Relaxed structures: Y(0001) on YF3(001) (β-YF3 structure)

The metal film is strained to fit the substrate, and the learned potential PET-MAD placed it. DFT then relaxed the substrate's upper half and the film's two nearest planes, with the rest of the film rigid.

The strained film alone (44 Y atoms), relaxed in r2SCAN+rVV10:
44
Lattice="6.3644 0 0 0 20.5152 0 0 0 30.0149" pbc="T T F"
Y 2.394 5.659 15.744
Y 2.762 2.005 15.837
Y 4.5 11.343 15.806
Y 3.909 15.067 15.792
Y 3.281 18.801 15.811
Y 5.197 7.52 15.937
Y 5.864 3.681 16.057
Y 0.036 20.392 16.123
Y 1.922 9.177 16.156
Y 1.292 12.849 16.17
Y 0.647 16.611 16.182
Y 6.033 9.899 18.546
Y 5.405 13.63 18.514
Y 4.79 17.335 18.535
Y 4.208 0.482 18.576
Y 3.714 4.15 18.606
Y 0.348 6.012 18.584
Y 0.882 2.184 18.757
Y 3.311 7.727 18.776
Y 2.754 11.438 18.783
Y 2.138 15.172 18.779
Y 1.51 18.907 18.763
Y 0.192 0.151 21.516
Y 3.085 2.016 21.516
Y 5.978 3.881 21.516
Y 2.506 5.746 21.516
Y 5.399 7.611 21.516
Y 1.928 9.476 21.516
Y 4.821 11.341 21.516
Y 1.349 13.206 21.516
Y 4.242 15.071 21.516
Y 0.771 16.936 21.516
Y 3.663 18.801 21.516
Y 4.435 0.151 24.358
Y 0.963 2.016 24.358
Y 3.856 3.881 24.358
Y 0.385 5.746 24.358
Y 3.278 7.611 24.358
Y 6.171 9.476 24.358
Y 2.699 11.341 24.358
Y 5.592 13.206 24.358
Y 2.121 15.071 24.358
Y 5.013 16.936 24.358
Y 1.542 18.801 24.358

The substrate's slab alone (72 F and 24 Y atoms), relaxed in r2SCAN+rVV10:
96
Lattice="6.3644 0 0 0 20.5152 0 0 0 30.0149" pbc="T T F"
F 2.522 0.232 5.5
F 2.521 3.184 5.501
F 2.522 7.071 5.5
F 2.521 10.023 5.501
F 2.522 13.909 5.5
F 2.521 16.861 5.501
F 0.271 5.128 6.167
F 0.271 11.967 6.167
F 0.271 18.805 6.167
Y 3.981 1.709 6.3
Y 3.981 8.547 6.3
Y 3.981 15.386 6.3
Y 2.377 5.128 6.665
Y 2.377 11.966 6.665
Y 2.377 18.805 6.665
F 6.081 1.709 6.825
F 6.081 8.548 6.825
F 6.081 15.386 6.825
F 4.338 3.858 6.897
F 4.338 6.398 6.897
F 4.338 10.697 6.897
F 4.338 13.237 6.897
F 4.338 17.535 6.897
F 4.338 20.075 6.897
F 1.156 3.779 8.04
F 1.156 6.478 8.039
F 1.156 10.618 8.04
F 1.156 13.316 8.039
F 1.156 17.456 8.04
F 1.156 20.155 8.039
F 3.018 1.71 8.199
Y 5.627 5.129 8.245
F 3.018 8.548 8.199
Y 5.627 11.967 8.245
F 3.018 15.386 8.199
Y 5.627 18.805 8.245
Y 0.832 1.71 8.853
Y 0.832 8.548 8.853
Y 0.832 15.386 8.853
F 3.321 5.129 8.955
F 3.321 11.967 8.955
F 3.321 18.806 8.955
F 5.308 0.432 9.094
F 5.308 2.987 9.094
F 5.308 7.271 9.094
F 5.308 9.825 9.094
F 5.308 14.109 9.094
F 5.308 16.664 9.094
F 2.146 0.429 10.251
F 2.146 2.99 10.251
F 2.146 7.268 10.251
F 2.146 9.828 10.251
F 2.146 14.106 10.251
F 2.146 16.666 10.251
F 0.238 5.129 10.382
F 0.238 11.968 10.382
F 0.238 18.806 10.382
Y 3.988 1.71 10.508
Y 3.988 8.548 10.508
Y 3.988 15.386 10.508
F 6.201 1.709 11.141
Y 2.464 5.129 11.101
F 6.201 8.548 11.141
Y 2.464 11.967 11.101
F 6.201 15.386 11.141
Y 2.464 18.806 11.101
F 4.366 3.786 11.297
F 4.366 6.471 11.297
F 4.366 10.625 11.297
F 4.366 13.31 11.297
F 4.366 17.463 11.297
F 4.366 20.148 11.297
F 2.905 1.709 12.525
F 1.178 3.856 12.461
F 1.178 6.401 12.461
F 2.905 8.548 12.525
F 1.178 10.694 12.461
F 1.178 13.24 12.461
F 2.905 15.386 12.525
F 1.178 17.533 12.461
F 1.178 20.078 12.461
Y 5.582 5.128 12.679
Y 5.582 11.967 12.679
Y 5.582 18.805 12.679
Y 0.797 1.709 13.042
Y 0.797 8.548 13.042
Y 0.797 15.386 13.042
F 3.479 5.129 13.18
F 3.479 11.967 13.18
F 3.479 18.806 13.18
F 5.708 0.233 13.842
F 5.707 3.186 13.842
F 5.708 7.071 13.842
F 5.707 10.024 13.842
F 5.708 13.91 13.842
F 5.707 16.862 13.842

The strained film alone (44 Y atoms), relaxed in r2SCAN+rVV10:
44
Lattice="6.3644 0 0 0 20.5152 0 0 0 30.0149" pbc="T T F"
Y 2.897 0.367 16.033
Y 5.79 2.233 16.033
Y 2.319 4.098 16.033
Y 5.212 5.963 16.033
Y 1.74 7.828 16.033
Y 4.633 9.693 16.033
Y 1.162 11.558 16.033
Y 4.054 13.423 16.033
Y 0.583 15.288 16.033
Y 3.476 17.153 16.033
Y 0.004 19.018 16.033
Y 0.762 0.65 18.774
Y 3.655 2.515 18.774
Y 0.184 4.38 18.774
Y 3.077 6.245 18.774
Y 5.97 8.11 18.774
Y 2.498 9.975 18.774
Y 5.391 11.84 18.774
Y 1.92 13.705 18.774
Y 4.812 15.57 18.774
Y 1.341 17.435 18.774
Y 4.234 19.3 18.774
Y 2.952 0.411 21.624
Y 5.845 2.276 21.624
Y 2.374 4.141 21.624
Y 5.267 6.006 21.624
Y 1.795 7.871 21.624
Y 4.688 9.736 21.624
Y 1.217 11.601 21.624
Y 4.109 13.466 21.624
Y 0.638 15.331 21.624
Y 3.531 17.196 21.624
Y 0.059 19.061 21.624
Y 0.831 0.411 24.466
Y 3.724 2.276 24.466
Y 0.252 4.141 24.466
Y 3.145 6.006 24.466
Y 6.038 7.871 24.466
Y 2.567 9.736 24.466
Y 5.459 11.601 24.466
Y 1.988 13.466 24.466
Y 4.881 15.331 24.466
Y 1.409 17.196 24.466
Y 4.302 19.061 24.466
